Relaxed point defects in MgZn7O8 (P3m1)

Each is one defect in a periodic cell, named by the atoms that it adds and removes. Nearby atoms may have rearranged, and its site needn't be the most stable one. Unless it was free, the lattice is the bulk crystal's, which may come from another functional.

Bi in place of one Mg atom (BiMg5O48Zn42, charge +2, atomic moments summing to 0.9 μB), loosely relaxed in r2SCAN:
96
Lattice="0 0 10.3986 9.7165 5.6098 0 0 11.2197 0" pbc="T T T"
Bi 0.001 0.002 0.017
Zn 1.675 2.917 0.004
Zn 6.355 5.603 0.005
Zn 1.69 8.31 0.005
Zn 8.042 8.527 0.006
Zn 3.364 11.211 0.004
Zn 8.029 13.922 0.005
O 3.238 5.609 1.943
O 6.477 11.219 1.943
O 1.618 2.789 1.964
O 4.859 2.805 1.956
O 0 5.609 1.956
O 6.49 5.616 1.966
O 1.607 8.424 1.965
O 4.858 8.415 1.957
O 8.099 8.4 1.966
O 3.225 11.226 1.964
O 8.108 14.032 1.965
O -0.001 -0.001 2.174
Zn 0 3.749 2.596
Zn 3.251 3.75 2.598
Zn 6.469 3.735 2.597
Zn 1.621 6.529 2.599
Zn 4.842 6.55 2.599
Zn 3.246 9.345 2.596
Zn 6.465 9.36 2.599
Zn 8.094 12.138 2.599
Zn 4.873 12.161 2.598
Zn 1.716 0.991 2.72
Zn 7.999 6.6 2.719
Zn 9.715 14.847 2.72
O 6.468 3.734 4.562
O 0.001 3.751 4.561
O 3.237 3.751 4.563
O 1.63 6.541 4.564
O 4.85 6.537 4.564
O 3.25 9.344 4.561
O 6.481 9.36 4.564
O 4.867 12.147 4.563
O 8.086 12.15 4.564
O 1.613 0.93 4.657
O 8.103 6.541 4.657
O 0 9.356 4.657
Mg 0 -0.001 5.244
Zn 1.621 2.84 5.187
Zn 4.839 2.793 5.18
Zn 0 5.632 5.181
Mg 3.238 5.609 5.174
Zn 6.446 5.592 5.188
Zn 1.652 8.397 5.188
Zn 4.879 8.403 5.181
Zn 8.098 8.451 5.188
Zn 3.271 11.202 5.187
Mg 6.477 11.219 5.174
Zn 8.067 14.005 5.188
O 3.239 5.609 7.134
O 6.478 11.219 7.134
O 1.62 2.834 7.168
O 4.856 2.803 7.161
O 0 5.613 7.161
O 6.453 5.596 7.169
O 1.644 8.4 7.169
O 4.861 8.413 7.161
O 8.097 8.443 7.169
O 3.265 11.205 7.169
O 8.072 14.009 7.169
O 0 0 7.258
Zn 1.677 0.968 7.658
Zn 8.041 6.577 7.662
Zn 0 9.284 7.661
Zn 6.464 3.732 7.786
Zn 0 3.757 7.786
Zn 3.256 3.756 7.772
Zn 1.625 6.522 7.772
Zn 4.836 6.551 7.772
Zn 3.254 9.341 7.786
Zn 6.462 9.366 7.773
Zn 8.092 12.132 7.772
Zn 4.881 12.161 7.772
O 1.752 1.011 9.703
O 7.97 6.619 9.709
O 0 9.201 9.707
O 0 3.706 9.773
O 3.279 3.768 9.752
O 6.509 3.758 9.773
O 1.625 6.496 9.752
O 4.814 6.563 9.752
O 3.21 9.366 9.774
O 6.439 9.378 9.753
O 8.091 12.107 9.752
O 4.903 12.175 9.752
Zn 4.868 2.81 10.378
Zn 0 5.602 10.379
Mg 3.239 5.609 10.382
Zn 4.852 8.417 10.38
Mg 6.477 11.219 10.382

Bi in place of one Mg atom (BiMg11O96Zn84, charge +1), loosely relaxed in r2SCAN:
192
Lattice="12.9554 0 -5.1993 -6.4777 11.2197 -5.1993 6.4777 11.2197 5.1993" pbc="T T T"
Bi 6.481 11.217 -10.364
O 8.086 8.427 -8.432
O 3.256 11.222 -8.431
O 8.092 14.008 -8.431
O 6.478 11.219 -8.116
Zn 8.097 6.54 -7.795
Zn 3.241 9.348 -7.791
Zn 9.717 9.351 -7.791
Zn 1.616 12.157 -7.794
Zn 6.476 14.958 -7.79
Zn 6.479 9.26 -7.676
Zn 4.782 12.197 -7.676
Zn 8.173 12.199 -7.676
O 9.678 3.794 -5.826
O 4.84 6.546 -5.818
O 11.32 6.538 -5.821
O 8.098 6.556 -5.822
O 9.711 9.349 -5.816
O 0.003 9.367 -5.821
O 3.242 9.354 -5.816
O 1.631 12.148 -5.821
O 11.344 12.137 -5.818
O -1.552 12.161 -5.825
O 3.25 14.975 -5.818
O 6.481 14.955 -5.815
O 9.706 14.953 -5.821
O 11.308 17.702 -5.826
O 8.112 17.753 -5.821
O 6.472 9.343 -5.733
O 4.856 12.163 -5.733
O 8.106 12.152 -5.733
Zn 11.281 2.902 -5.197
Mg 3.234 5.618 -5.198
Zn 6.472 5.627 -5.211
Mg 9.701 5.64 -5.198
Zn 1.612 8.41 -5.209
Zn 4.844 8.399 -5.165
Zn 8.103 8.407 -5.163
Zn 11.344 8.409 -5.209
Zn -3.126 11.219 -5.197
Mg 0.035 11.218 -5.197
Zn 3.231 11.218 -5.163
Mg 6.478 11.219 -5.179
Zn 9.737 11.214 -5.165
Mg 12.951 11.211 -5.198
Zn 1.639 14.021 -5.211
Zn 4.853 14.045 -5.165
Zn 8.1 14.032 -5.163
Zn 11.324 14.009 -5.211
Mg 3.249 16.829 -5.198
Zn 6.479 16.839 -5.209
Mg 9.698 16.799 -5.197
Zn 11.28 19.537 -5.197
O 4.863 2.806 -3.224
O 8.108 2.801 -3.232
O 11.337 2.789 -3.226
O -0.002 5.623 -3.217
O 3.241 5.622 -3.236
O 6.482 5.609 -3.23
O 9.72 5.609 -3.236
O 12.952 5.596 -3.231
O -1.629 8.424 -3.231
O 1.613 8.416 -3.229
O 4.856 8.414 -3.191
O 8.1 8.41 -3.19
O 11.339 8.407 -3.229
O 14.564 8.406 -3.217
O -3.252 11.226 -3.227
O -0.001 11.217 -3.236
O 3.234 11.219 -3.19
O 6.478 11.219 -3.208
O 9.719 11.217 -3.191
O 12.944 11.214 -3.236
O -1.627 14.017 -3.232
O 1.618 14.02 -3.23
O 4.86 14.027 -3.191
O 8.1 14.028 -3.189
O 11.334 14.028 -3.23
O 14.572 14.026 -3.224
O 0 16.825 -3.225
O 3.25 16.821 -3.236
O 6.483 16.835 -3.229
O 9.715 16.831 -3.236
O 12.953 16.84 -3.232
O 4.872 19.629 -3.217
O 8.11 19.638 -3.231
O 11.349 19.642 -3.227
Zn 4.878 0.94 -2.603
Zn 6.486 3.741 -2.609
Zn 9.712 3.749 -2.591
Zn 3.25 3.755 -2.609
Zn 4.866 6.537 -2.593
Zn 8.098 6.534 -2.588
Zn 11.339 6.543 -2.597
Zn 14.57 6.536 -2.6
Zn -1.624 6.553 -2.599
Zn 1.623 6.551 -2.595
Zn -0.002 9.347 -2.597
Zn 3.227 9.344 -2.593
Zn 9.728 9.342 -2.593
Zn 12.948 9.348 -2.595
Zn 6.478 9.351 -2.579
Zn -1.608 12.154 -2.591
Zn 1.611 12.159 -2.588
Zn 4.86 12.153 -2.579
Zn 8.095 12.153 -2.579
Zn 11.339 12.164 -2.592
Zn 14.556 12.156 -2.609
Zn -3.234 14.961 -2.595
Zn -0.002 14.951 -2.609
Zn 3.23 14.956 -2.592
Zn 6.479 14.972 -2.593
Zn 9.726 14.964 -2.588
Zn 12.951 14.965 -2.609
Zn 16.181 14.973 -2.603
Zn -1.624 17.744 -2.603
Zn 1.628 17.747 -2.609
Zn 4.863 17.758 -2.595
Zn 8.097 17.767 -2.597
Zn 11.33 17.755 -2.591
Zn 6.488 20.569 -2.6
O 1.795 1.033 -0.707
O 17.645 12.255 -0.705
O -0.003 20.368 -0.707
O -0.001 3.73 -0.623
O 6.498 3.743 -0.63
O 3.278 3.79 -0.63
O 1.632 6.535 -0.617
O 4.862 6.538 -0.618
O 8.118 6.529 -0.615
O 11.331 6.537 -0.621
O 3.227 9.339 -0.617
O 9.732 9.344 -0.617
O -0.003 9.358 -0.621
O 6.484 9.366 -0.59
O 12.958 9.365 -0.617
O 16.204 9.353 -0.623
O 1.596 12.144 -0.614
O 4.87 12.14 -0.59
O 8.08 12.151 -0.59
O 11.34 12.16 -0.618
O 14.513 12.163 -0.63
O -0.006 14.94 -0.63
O 3.233 14.959 -0.618
O 6.476 14.974 -0.617
O 9.72 14.985 -0.614
O 12.943 14.974 -0.631
O 1.644 17.705 -0.63
O 4.845 17.758 -0.617
O 8.106 17.763 -0.621
O 3.232 20.575 -0.623
Zn 4.875 2.815 -0.016
Zn 1.674 2.899 -0.004
Zn -0.003 5.63 -0.015
Mg 3.253 5.636 -0.001
Zn 6.487 5.615 -0.008
Zn 1.602 8.406 -0.001
Zn 4.858 8.408 -0.032
Zn 8.108 8.4 -0.03
Zn 11.353 8.404 -0.001
Zn 14.559 8.401 -0.015
Zn 3.222 11.218 -0.029
Mg 6.478 11.219 0.014
Zn 9.723 11.222 -0.032
Mg 12.927 11.218 -0.001
Zn 16.086 11.219 -0.005
Zn 1.621 14.014 -0.008
Zn 4.853 14.028 -0.032
Zn 8.105 14.04 -0.03
Zn 11.327 14.029 -0.007
Zn 14.558 14.034 -0.016
Zn 0.001 16.809 -0.016
Mg 3.255 16.805 -0.001
Zn 6.479 16.849 -0.001
Zn 1.675 19.54 -0.005
Zn 4.878 19.626 -0.015
O 3.23 5.6 1.96
O 4.834 8.394 1.957
O 8.123 8.398 1.958
O 3.213 11.206 1.959
O 6.478 11.219 2.013
O 9.747 11.208 1.957
O 12.968 11.216 1.961
O 4.854 14.055 1.958
O 8.099 14.054 1.958
O 3.236 16.841 1.96
Zn 6.477 9.292 2.492
Zn 4.811 12.183 2.493
Zn 8.147 12.182 2.492
Zn 3.228 9.341 2.585
Zn 9.73 9.344 2.584
Zn 6.477 14.973 2.584
